Relaxed structures from a DFT study of Sn on Ga's site at the intrinsic stacking fault on (111) in GaAs (F-43m)

They can include metastable forms, forms that only their symmetry keeps from distorting, and reference structures, such as a clean host or a free molecule. Many lattices were held, and may come from another functional. Learned potentials proposed many of the starting structures, and made any amorphous part.

A periodic cell with the fault and a point defect at one site (96 As, 95 Ga and 1 Sn atoms, charge +1), relaxed in r2SCAN:
192
Lattice="12.0318 -6.9465 0 0 13.8931 0 0 0 26.2312" pbc="T T T"
As 6.015 -3.473 2.433
As 10.027 -3.474 2.435
As 0 0 2.434
As 4.011 0 2.434
As 8.021 0 2.433
As 2.006 3.473 2.434
As 6.016 3.473 2.435
As 10.027 3.473 2.433
As 0 6.946 2.433
As 4.011 6.946 2.433
As 8.022 6.947 2.433
As 2.005 10.42 2.435
Ga 8.021 -4.63 3.245
Ga 2.006 -1.157 3.246
Ga 6.017 -1.158 3.246
Ga 10.026 -1.157 3.245
Ga 0.001 2.315 3.246
Ga 4.011 2.315 3.246
Ga 8.023 2.316 3.245
Ga 2.006 5.789 3.246
Ga 6.017 5.789 3.245
Ga 10.027 5.789 3.246
Ga 0.001 9.261 3.245
Ga 4.011 9.261 3.245
As 8.019 -4.629 5.703
As 2.006 -1.159 5.705
As 6.016 -1.158 5.704
As 10.023 -1.156 5.702
As -0.001 2.316 5.706
As 4.013 2.316 5.705
As 8.025 2.318 5.702
As 2.006 5.789 5.704
As 6.02 5.791 5.702
As 10.026 5.789 5.704
As 0.001 9.258 5.702
As 4.011 9.258 5.702
Ga 10.023 -5.788 6.51
Ga 8.021 -2.315 6.518
Ga 12.029 -2.312 6.51
Ga 2.006 1.158 6.509
Ga 6.022 1.159 6.51
Ga 10.028 1.158 6.517
Ga 4.015 4.635 6.51
Ga 8.022 4.631 6.518
Ga 2.006 8.104 6.518
Ga 6.016 8.105 6.517
Ga -0.001 11.573 6.51
Ga 4.012 11.573 6.509
As 8.02 -2.315 8.977
As 12.022 -2.309 8.969
As 2.006 1.158 8.979
As 6.028 1.163 8.969
As 10.027 1.157 8.975
As 4.022 4.639 8.969
As 8.023 4.632 8.977
As 2.006 8.103 8.977
As 6.016 8.105 8.976
As 10.015 8.109 8.969
As -0.001 11.564 8.969
As 4.012 11.565 8.969
Ga 4.025 -0.007 9.746
Ga 2.006 3.489 9.746
Ga 12.02 6.939 9.746
Ga 6.02 -3.476 9.799
Ga 10.024 -3.472 9.797
Ga 8.027 -0.002 9.799
Ga 6.019 3.475 9.797
Ga 10.023 3.47 9.799
Ga 8.017 6.945 9.799
Ga 0 6.951 9.799
Ga 4.012 6.952 9.799
Ga 2.006 10.416 9.797
As 4.127 -0.067 12.229
As 2.006 3.608 12.23
As 11.915 6.88 12.23
As 10.02 -3.47 12.269
As 8.036 -0.005 12.27
As 12.031 0.014 12.27
As 6.022 3.477 12.27
As 10.015 3.463 12.27
As 8.007 6.941 12.271
As 4.013 6.962 12.27
As 2.005 10.412 12.269
As 6.027 10.411 12.27
Ga 8.018 -2.314 13.113
Ga 11.989 -2.283 13.123
Sn 2.005 1.158 13.105
Ga 6.067 1.177 13.123
Ga 10.027 1.157 13.111
Ga 8.024 4.632 13.113
Ga 12.023 4.577 13.122
Ga 4.053 4.665 13.123
Ga 2.005 8.1 13.113
Ga 6.016 8.105 13.111
Ga 9.974 8.124 13.123
Ga 4.018 11.523 13.122
As 8.021 -2.315 15.576
As 12.023 -2.309 15.581
As 6.026 1.162 15.581
As 10.027 1.157 15.575
As 4.019 4.638 15.581
As 8.022 4.631 15.576
As 12.03 4.62 15.581
As 2.006 8.104 15.575
As 6.016 8.105 15.575
As 10.015 8.109 15.581
As 4.012 11.567 15.58
As 2.004 1.157 15.714
Ga 6.023 -3.477 16.405
Ga 10.021 -3.47 16.41
Ga 4.056 -0.025 16.425
Ga 8.03 -0.003 16.406
Ga 2.006 3.525 16.425
Ga 6.022 3.477 16.409
Ga 10.019 3.468 16.406
Ga 8.013 6.943 16.406
Ga 11.986 6.921 16.425
Ga 0 6.955 16.405
Ga 4.012 6.956 16.406
Ga 2.005 10.413 16.41
As 6.017 -3.474 18.854
As 10.023 -3.472 18.857
As 4.016 -0.004 18.868
As 8.023 -0.001 18.855
As 2.005 3.48 18.868
As 6.018 3.474 18.856
As 10.025 3.472 18.855
As 0 6.948 18.854
As 4.011 6.949 18.855
As 8.019 6.946 18.855
As 12.025 6.943 18.868
As 2.005 10.417 18.857
Ga 12.027 -4.629 19.675
Ga 6.024 -1.162 19.681
Ga 10.028 -1.156 19.675
Ga 4.015 2.318 19.675
Ga 8.022 2.314 19.675
Ga 12.03 2.315 19.675
Ga 2.005 5.799 19.681
Ga 6.015 5.79 19.675
Ga 10.018 5.784 19.681
Ga 4.013 9.263 19.675
Ga 8.02 9.261 19.675
Ga 2.005 12.73 19.675
As 8.021 -4.632 22.126
As 2.004 -1.158 22.126
As 6.018 -1.16 22.13
As 10.027 -1.158 22.126
As -0.001 2.315 22.126
As 4.01 2.316 22.126
As 8.021 2.315 22.126
As 12.031 2.316 22.126
As 2.005 5.792 22.13
As 6.015 5.789 22.126
As 10.023 5.787 22.13
As 4.01 9.263 22.126
Ga 10.026 -5.789 22.943
Ga 4.011 -2.316 22.943
Ga 8.023 -2.317 22.944
Ga 2.005 1.158 22.942
Ga 6.016 1.158 22.943
Ga 10.026 1.158 22.943
Ga 0 4.632 22.943
Ga 4.011 4.632 22.943
Ga 8.018 4.629 22.945
Ga 2.005 8.107 22.944
Ga 6.015 8.105 22.943
Ga -0.001 11.577 22.943
As 10.026 -5.789 25.396
As 4.01 -2.315 25.395
As 8.022 -2.317 25.397
As 2.005 1.158 25.395
As 6.016 1.157 25.395
As 10.026 1.158 25.395
As 0 4.631 25.396
As 4.01 4.631 25.396
As 8.02 4.63 25.397
As 2.005 8.105 25.397
As 6.016 8.104 25.395
As 0 11.578 25.396
Ga 6.016 -3.473 26.209
Ga 10.027 -3.474 26.211
Ga 0 0 26.21
Ga 4.01 0 26.21
Ga 8.021 0 26.209
Ga 2.005 3.473 26.21
Ga 6.015 3.472 26.211
Ga 10.026 3.473 26.209
Ga 0 6.946 26.209
Ga 4.01 6.947 26.209
Ga 8.021 6.946 26.209
Ga 2.005 10.421 26.211

A periodic cell with the fault and a point defect at one site (96 As, 95 Ga and 1 Sn atoms, charge +1), relaxed in r2SCAN:
192
Lattice="12.0318 -6.9465 0 0 13.8931 0 0 0 26.2312" pbc="T T T"
As 6.012 -3.471 2.428
As 10.025 -3.473 2.429
As 0 0 2.429
As 4.013 0 2.429
As 8.022 0 2.433
As 2.007 3.474 2.429
As 6.02 3.475 2.429
As 10.027 3.471 2.429
As 0 6.941 2.429
As 4.011 6.946 2.433
As 8.02 6.947 2.429
As 2.006 10.417 2.429
Ga 8.017 -4.629 3.234
Ga 2.007 -1.159 3.234
Ga 6.017 -1.157 3.244
Ga 10.027 -1.158 3.244
Ga 0.001 2.317 3.234
Ga 4.016 2.318 3.234
Ga 8.022 2.315 3.244
Ga 2.007 5.789 3.244
Ga 6.016 5.789 3.244
Ga 10.026 5.788 3.235
Ga 0.001 9.257 3.234
Ga 4.011 9.261 3.244
As 8.008 -4.624 5.694
As 2.014 -1.163 5.698
As 6.017 -1.157 5.704
As 10.026 -1.158 5.704
As 0.001 2.325 5.698
As 4.024 2.323 5.694
As 8.022 2.314 5.705
As 2.006 5.789 5.705
As 6.015 5.789 5.704
As 10.019 5.784 5.698
As 0 9.246 5.694
As 4.011 9.261 5.704
Ga 10.019 -5.784 6.465
Ga 4.019 -2.32 6.52
Ga 8.022 -2.312 6.521
Ga 2.014 1.162 6.465
Ga 6.02 1.155 6.521
Ga 10.023 1.156 6.521
Ga 0.001 4.64 6.521
Ga 4.011 4.635 6.521
Ga 8.014 4.627 6.521
Ga 2.01 8.103 6.521
Ga 6.013 8.102 6.521
Ga 0.001 11.568 6.466
As 9.911 -5.722 8.935
As 2.123 1.225 8.935
As 0 11.442 8.936
As 4.017 -2.319 8.979
As 8.009 -2.306 8.979
As 10.025 1.142 8.979
As 6.03 1.164 8.979
As 0 4.638 8.98
As 4.023 4.64 8.98
As 8.015 4.627 8.979
As 2.007 8.088 8.979
As 6.002 8.111 8.979
Ga 6.019 -3.475 9.821
Ga 10.018 -3.42 9.829
Sn 0.001 -0.001 9.809
Ga 4.063 -0.019 9.829
Ga 8.022 0 9.817
Ga 9.985 3.439 9.829
Ga 2.015 3.527 9.829
Ga 6.014 3.472 9.821
Ga 0 6.949 9.821
Ga 4.011 6.947 9.817
Ga 7.971 6.928 9.828
Ga 2.048 10.385 9.829
As 6.017 -3.474 12.284
As 10.025 -3.462 12.287
As 4.02 -0.005 12.287
As 8.021 0 12.281
As 2.006 3.484 12.287
As 6.015 3.473 12.284
As 10.017 3.467 12.287
As 0 6.947 12.284
As 4.01 6.946 12.281
As 8.011 6.942 12.287
As 2.014 10.413 12.287
As 0 -0.001 12.416
Ga 9.981 -5.763 13.135
Ga 4.016 -2.32 13.124
Ga 8.014 -2.31 13.118
Ga 10.024 1.148 13.118
Ga 2.049 1.183 13.135
Ga 6.023 1.16 13.118
Ga -0.001 4.637 13.124
Ga 4.016 4.636 13.118
Ga 8.015 4.627 13.124
Ga 2.006 8.095 13.119
Ga 6.007 8.107 13.118
Ga 0 11.526 13.135
As 10.02 -5.784 15.59
As 4.012 -2.316 15.583
As 8.02 -2.314 15.579
As 2.012 1.162 15.591
As 6.018 1.159 15.579
As 10.026 1.156 15.579
As 0.001 4.632 15.583
As 4.012 4.632 15.579
As 8.021 4.631 15.583
As 2.006 8.102 15.579
As 6.014 8.105 15.579
As 0 11.569 15.59
Ga 6.018 -3.474 16.402
Ga 10.025 -3.466 16.406
Ga 0 0 16.397
Ga 4.018 -0.001 16.406
Ga 8.022 0 16.402
Ga 2.008 3.48 16.406
Ga 6.015 3.473 16.402
Ga 10.022 3.468 16.406
Ga 0.001 6.948 16.402
Ga 4.011 6.947 16.402
Ga 8.015 6.945 16.406
Ga 2.011 10.415 16.406
As 0 0 18.848
As 6.016 -3.473 18.852
As 10.026 -3.472 18.854
As 4.012 0 18.854
As 8.021 0 18.852
As 2.006 3.475 18.854
As 6.016 3.473 18.852
As 10.026 3.472 18.854
As 0 6.946 18.852
As 4.011 6.946 18.852
As 8.019 6.946 18.854
As 2.006 10.418 18.854
Ga 8.02 -4.63 19.669
Ga 2.006 -1.158 19.666
Ga 6.017 -1.158 19.67
Ga 10.027 -1.156 19.67
Ga 0 2.316 19.666
Ga 4.012 2.316 19.669
Ga 8.02 2.315 19.669
Ga 2.006 5.79 19.67
Ga 6.015 5.788 19.669
Ga 10.026 5.788 19.666
Ga 0 9.261 19.669
Ga 4.012 9.261 19.669
As 8.021 -4.631 22.122
As 2.005 -1.158 22.12
As 6.017 -1.158 22.122
As 10.027 -1.158 22.122
As 0 2.315 22.12
As 4.011 2.316 22.122
As 8.022 2.315 22.122
As 2.006 5.789 22.122
As 6.016 5.789 22.122
As 10.027 5.789 22.119
As 0.001 9.262 22.122
As 4.011 9.262 22.122
Ga 10.027 -5.789 22.935
Ga 4.011 -2.315 22.935
Ga 8.022 -2.315 22.937
Ga 2.006 1.158 22.935
Ga 6.017 1.158 22.937
Ga 10.027 1.158 22.937
Ga 0.001 4.631 22.935
Ga 4.011 4.631 22.937
Ga 8.022 4.631 22.935
Ga 2.006 8.104 22.937
Ga 6.017 8.105 22.937
Ga 0.001 11.578 22.935
As 10.027 -5.789 25.39
As 4.01 -2.315 25.39
As 8.021 -2.315 25.392
As 2.006 1.158 25.39
As 6.017 1.158 25.392
As 10.027 1.157 25.392
As 0 4.63 25.39
As 4.012 4.631 25.392
As 8.023 4.631 25.39
As 2.006 8.103 25.392
As 6.016 8.104 25.392
As 0 11.577 25.39
Ga 6.015 -3.472 26.202
Ga 10.027 -3.473 26.203
Ga 0.001 0 26.201
Ga 4.011 0 26.203
Ga 8.022 0 26.206
Ga 2.006 3.473 26.203
Ga 6.018 3.474 26.202
Ga 10.027 3.473 26.203
Ga 0.001 6.945 26.202
Ga 4.011 6.946 26.206
Ga 8.022 6.947 26.203
Ga 2.006 10.42 26.203

A periodic cell with the fault and a point defect at one site (96 As, 95 Ga and 1 Sn atoms, charge +1), relaxed in r2SCAN:
192
Lattice="12.0318 -6.9465 0 0 13.8931 0 0 0 26.2312" pbc="T T T"
As 6.018 -3.474 2.44
As 10.027 -3.474 2.439
As 0 0 2.438
As 4.011 0 2.439
As 8.022 0 2.438
As 2.006 3.473 2.439
As 6.015 3.472 2.44
As 10.027 3.473 2.439
As 0 6.948 2.44
As 4.011 6.946 2.438
As 8.022 6.946 2.439
As 2.006 10.42 2.439
Ga 8.023 -4.632 3.255
Ga 2.006 -1.158 3.253
Ga 6.017 -1.158 3.252
Ga 10.027 -1.157 3.252
Ga 0.001 2.315 3.253
Ga 4.01 2.315 3.254
Ga 8.021 2.315 3.252
Ga 2.006 5.789 3.252
Ga 6.016 5.788 3.252
Ga 10.027 5.789 3.253
Ga 0.001 9.263 3.255
Ga 4.012 9.262 3.252
As 8.022 -4.631 5.71
As 2.006 -1.158 5.709
As 6.017 -1.157 5.707
As 10.026 -1.158 5.707
As 0.001 2.315 5.709
As 4.011 2.315 5.71
As 8.022 2.315 5.707
As 2.007 5.788 5.707
As 6.016 5.789 5.707
As 10.027 5.789 5.709
As 0 9.262 5.71
As 4.01 9.261 5.707
Ga 10.028 -5.789 6.521
Ga 4.013 -2.316 6.518
Ga 8.021 -2.315 6.52
Ga 2.006 1.158 6.521
Ga 6.018 1.158 6.52
Ga 10.027 1.157 6.52
Ga 0.001 4.632 6.518
Ga 4.012 4.631 6.52
Ga 8.021 4.63 6.518
Ga 2.006 8.103 6.52
Ga 6.016 8.105 6.52
Ga 0.001 11.578 6.521
As 10.025 -5.788 8.979
As 4.013 -2.317 8.974
As 8.02 -2.315 8.976
As 2.007 1.158 8.979
As 6.019 1.159 8.976
As 10.027 1.155 8.976
As 0 4.633 8.974
As 4.013 4.632 8.976
As 8.019 4.629 8.974
As 2.006 8.101 8.976
As 6.014 8.105 8.976
As 0 11.575 8.979
Ga 6.017 -3.474 9.796
Ga 10.027 -3.469 9.788
Ga 0.001 0 9.79
Ga 4.016 -0.002 9.788
Ga 8.022 0 9.796
Ga 2.007 3.478 9.788
Ga 6.016 3.473 9.796
Ga 10.023 3.47 9.788
Ga 0.001 6.947 9.796
Ga 4.011 6.946 9.796
Ga 8.017 6.945 9.788
Ga 2.01 10.417 9.788
As 6.018 -3.474 12.269
As 10.026 -3.461 12.26
As 0 0 12.272
As 4.023 -0.005 12.26
As 8.022 0 12.267
As 2.007 3.485 12.26
As 6.015 3.472 12.269
As 10.016 3.465 12.26
As 0 6.947 12.269
As 4.011 6.946 12.268
As 8.009 6.941 12.26
As 2.016 10.412 12.26
Ga 10.012 -5.782 13.041
Ga 2.018 1.164 13.04
Ga 0 11.561 13.041
Ga 4.013 -2.318 13.089
Ga 8.018 -2.313 13.093
Ga 6.021 1.159 13.093
Ga 10.025 1.152 13.093
Ga 0 4.633 13.09
Ga 4.014 4.634 13.093
Ga 8.018 4.629 13.09
Ga 2.006 8.099 13.093
Ga 6.011 8.105 13.093
As 9.912 -5.722 15.523
As 2.122 1.224 15.523
As 0.001 11.444 15.523
As 4.019 -2.32 15.561
As 8.012 -2.306 15.564
As 10.025 1.144 15.564
As 6.03 1.162 15.564
As 0.001 4.64 15.561
As 4.021 4.64 15.564
As 8.014 4.626 15.561
As 2.009 8.091 15.564
As 6.003 8.109 15.564
Ga 6.022 -3.476 16.4
Ga 10.021 -3.419 16.41
Sn 0 0 16.393
Ga 4.062 -0.022 16.411
Ga 8.022 0.001 16.4
Ga 9.983 3.441 16.41
Ga 2.012 3.528 16.411
Ga 6.012 3.471 16.4
Ga 4.012 6.947 16.4
Ga 7.972 6.924 16.41
Ga 0.001 6.952 16.4
Ga 2.051 10.388 16.41
As 6.016 -3.473 18.85
As 10.019 -3.466 18.857
As 4.021 0.002 18.857
As 8.022 0 18.851
As 2.013 3.48 18.857
As 6.016 3.473 18.851
As 10.024 3.463 18.857
As 0.001 6.946 18.851
As 4.011 6.947 18.852
As 8.011 6.949 18.857
As 2.009 10.41 18.857
As 0 -0.001 18.991
Ga 8.016 -4.628 19.68
Ga 2.051 -1.184 19.701
Ga 6.026 -1.162 19.68
Ga 10.027 -1.148 19.68
Ga 4.017 2.318 19.68
Ga 8.013 2.31 19.68
Ga 0 2.367 19.701
Ga 2.006 5.799 19.68
Ga 6.008 5.784 19.68
Ga 9.981 5.763 19.701
Ga 0.001 9.256 19.68
Ga 4.02 9.257 19.68
As 8.02 -4.63 22.129
As 2.011 -1.162 22.145
As 6.018 -1.159 22.13
As 10.027 -1.156 22.13
As 0 2.322 22.145
As 4.012 2.316 22.129
As 8.019 2.314 22.13
As 2.005 5.791 22.13
As 6.014 5.788 22.13
As 10.021 5.785 22.145
As 0 9.26 22.129
As 4.012 9.261 22.13
Ga 8.023 -2.315 22.95
Ga 6.016 1.156 22.949
Ga 10.025 1.159 22.95
Ga 4.009 4.632 22.949
Ga 2.007 8.105 22.95
Ga 6.016 8.103 22.95
Ga 10.022 -5.786 22.951
Ga 4.02 -2.32 22.957
Ga 2.01 1.16 22.951
Ga 0 4.641 22.957
Ga 8.013 4.626 22.957
Ga 0 11.572 22.951
As 10.026 -5.789 25.402
As 4.014 -2.317 25.405
As 8.022 -2.316 25.4
As 2.006 1.158 25.401
As 6.016 1.157 25.4
As 10.026 1.158 25.4
As 0 4.634 25.405
As 4.01 4.631 25.4
As 8.019 4.629 25.405
As 2.006 8.105 25.4
As 6.017 8.104 25.4
As 0 11.576 25.402
Ga 6.019 -3.475 26.219
Ga 10.027 -3.473 26.218
Ga 0 0 26.216
Ga 4.012 0 26.218
Ga 8.022 0 26.216
Ga 2.006 3.474 26.218
Ga 6.013 3.472 26.219
Ga 10.026 3.473 26.218
Ga 0 6.95 26.219
Ga 4.011 6.947 26.216
Ga 8.021 6.946 26.218
Ga 2.006 10.419 26.218

A periodic cell with the fault and a point defect at one site (96 As, 95 Ga and 1 Sn atoms, charge +1), relaxed in r2SCAN:
192
Lattice="12.0318 -6.9465 0 0 13.8931 0 0 0 26.2312" pbc="T T T"
Ga 10.022 -3.47 -0.002
Ga 4.056 -0.026 0.019
Ga 2.006 3.524 0.019
Ga 6.021 3.476 -0.002
Ga 11.987 6.92 0.018
Ga 2.006 10.413 -0.002
As 6.018 -3.475 2.447
As 10.025 -3.473 2.446
As 8.024 -0.001 2.447
As 6.017 3.474 2.446
As 10.025 3.472 2.447
As 0.001 6.948 2.447
As 4.011 6.948 2.447
As 8.019 6.945 2.447
As 2.006 10.418 2.447
As 4.017 -0.004 2.463
As 2.006 3.48 2.463
As 12.026 6.943 2.462
Ga 12.028 -4.629 3.269
Ga 6.026 -1.163 3.274
Ga 10.029 -1.157 3.267
Ga 4.016 2.318 3.269
Ga 8.022 2.314 3.267
Ga 2.006 5.799 3.274
Ga 6.015 5.789 3.267
Ga 10.018 5.784 3.274
Ga -0.001 9.262 3.267
Ga 4.013 9.262 3.267
Ga 8.022 9.26 3.267
Ga 2.005 12.73 3.269
As 8.022 -4.631 5.718
As 2.006 -1.159 5.719
As 6.019 -1.159 5.723
As 10.027 -1.158 5.718
As 0 2.316 5.719
As 4.011 2.316 5.719
As 8.021 2.315 5.718
As 2.006 5.792 5.723
As 6.016 5.789 5.718
As 10.024 5.787 5.723
As 0 9.262 5.718
As 4.011 9.262 5.718
Ga 10.026 -5.789 6.535
Ga 4.012 -2.316 6.535
Ga 8.024 -2.317 6.537
Ga 2.005 1.158 6.534
Ga 6.017 1.158 6.535
Ga 10.027 1.158 6.534
Ga 0 4.632 6.535
Ga 4.012 4.632 6.535
Ga 8.019 4.63 6.536
Ga 2.006 8.108 6.537
Ga 6.017 8.104 6.534
Ga 0 11.577 6.535
As 10.027 -5.788 8.986
As 4.011 -2.315 8.987
As 8.022 -2.316 8.988
As 2.006 1.158 8.986
As 6.016 1.158 8.987
As 10.027 1.158 8.986
As 0 4.631 8.987
As 4.011 4.632 8.986
As 8.021 4.631 8.987
As 2.006 8.106 8.988
As 6.016 8.105 8.986
As 0 11.577 8.987
Ga 6.017 -3.473 9.805
Ga 10.028 -3.473 9.808
Ga 0.001 0 9.805
Ga 4.011 0 9.806
Ga 8.022 0.001 9.806
Ga 2.006 3.474 9.805
Ga 6.016 3.473 9.806
Ga 10.027 3.473 9.806
Ga 0 6.947 9.806
Ga 4.012 6.947 9.806
Ga 8.021 6.947 9.806
Ga 2.006 10.421 9.808
As 6.016 -3.474 12.272
As 10.026 -3.473 12.274
As 0 0 12.272
As 4.011 0 12.273
As 8.022 0.001 12.273
As 2.005 3.474 12.273
As 6.016 3.474 12.273
As 10.027 3.473 12.273
As 0 6.947 12.272
As 4.012 6.947 12.273
As 8.021 6.947 12.272
As 2.005 10.419 12.274
Ga 10.026 -5.789 13.092
Ga 4.011 -2.316 13.093
Ga 8.019 -2.315 13.092
Ga 2.004 1.158 13.092
Ga 6.016 1.158 13.092
Ga 10.027 1.158 13.095
Ga -0.001 4.631 13.093
Ga 4.011 4.631 13.092
Ga 8.022 4.632 13.091
Ga 2.005 8.102 13.092
Ga 6.016 8.105 13.095
Ga -0.001 11.578 13.093
As 10.025 -5.788 15.562
As 4.011 -2.317 15.562
As 8.018 -2.313 15.561
As 2.006 1.158 15.562
As 6.018 1.159 15.562
As 10.027 1.158 15.564
As -0.001 4.633 15.562
As 4.013 4.633 15.562
As 8.026 4.634 15.56
As 2.006 8.1 15.561
As 6.016 8.105 15.564
As 0 11.576 15.562
Ga 6.016 -3.473 16.379
Ga 10.023 -3.47 16.369
Ga -0.001 0 16.369
Ga 4.013 0 16.369
Ga 8.023 0.001 16.378
Ga 2.006 3.476 16.369
Ga 6.021 3.476 16.369
Ga 10.027 3.473 16.378
Ga 0 6.947 16.379
Ga 4.012 6.947 16.378
Ga 8.022 6.947 16.378
Ga 2.006 10.415 16.369
As 6.017 -3.474 18.838
As 10.014 -3.466 18.827
As 4.019 -0.005 18.831
As 8.023 0 18.837
As 2.006 3.483 18.831
As 6.029 3.48 18.827
As 10.027 3.472 18.837
As 0 6.947 18.838
As 4.012 6.948 18.837
As 8.02 6.947 18.837
As 12.024 6.942 18.831
As 2.006 10.404 18.827
Ga 12.024 -4.626 19.599
Ga 4.019 2.32 19.598
Ga 2.006 12.726 19.598
Ga 6.025 -1.162 19.653
Ga 10.028 -1.153 19.654
Ga 8.025 2.313 19.654
Ga 12.028 2.315 19.654
Ga 2.006 5.799 19.652
Ga 6.016 5.793 19.654
Ga 10.019 5.784 19.652
Ga 4.016 9.261 19.654
Ga 8.019 9.259 19.654
As 11.916 -4.564 22.07
As 6.024 -1.163 22.113
As 10.016 -1.149 22.113
As 8.036 2.32 22.113
As 12.03 2.3 22.114
As 4.127 2.381 22.069
As 2.006 5.798 22.112
As 6.028 5.798 22.113
As 10.019 5.784 22.112
As 4.014 9.248 22.114
As 8.008 9.267 22.113
As 2.005 12.601 22.069
Ga 8.026 -2.318 22.949
Sn 2.005 1.157 22.94
Ga 10.027 1.158 22.947
Ga 8.018 4.628 22.949
Ga 2.006 8.109 22.949
Ga 6.017 8.104 22.947
Ga 12.026 -2.261 22.956
Ga 6.068 1.137 22.957
Ga 11.989 4.598 22.957
Ga 4.019 4.685 22.956
Ga 9.977 8.083 22.957
Ga 4.055 11.545 22.957
As 8.021 -2.316 25.4
As 12.025 -2.31 25.404
As 6.025 1.16 25.405
As 10.027 1.157 25.4
As 4.018 4.637 25.404
As 8.021 4.63 25.4
As 12.03 4.621 25.405
As 2.006 8.104 25.4
As 6.016 8.104 25.4
As 10.017 8.107 25.405
As 4.013 11.568 25.405
As 2.005 1.157 25.539
Ga 6.023 -3.478 26.228
Ga 8.03 -0.004 26.228
Ga 10.02 3.468 26.228
Ga 8.014 6.942 26.228
Ga 0 6.955 26.228
Ga 4.012 6.955 26.228
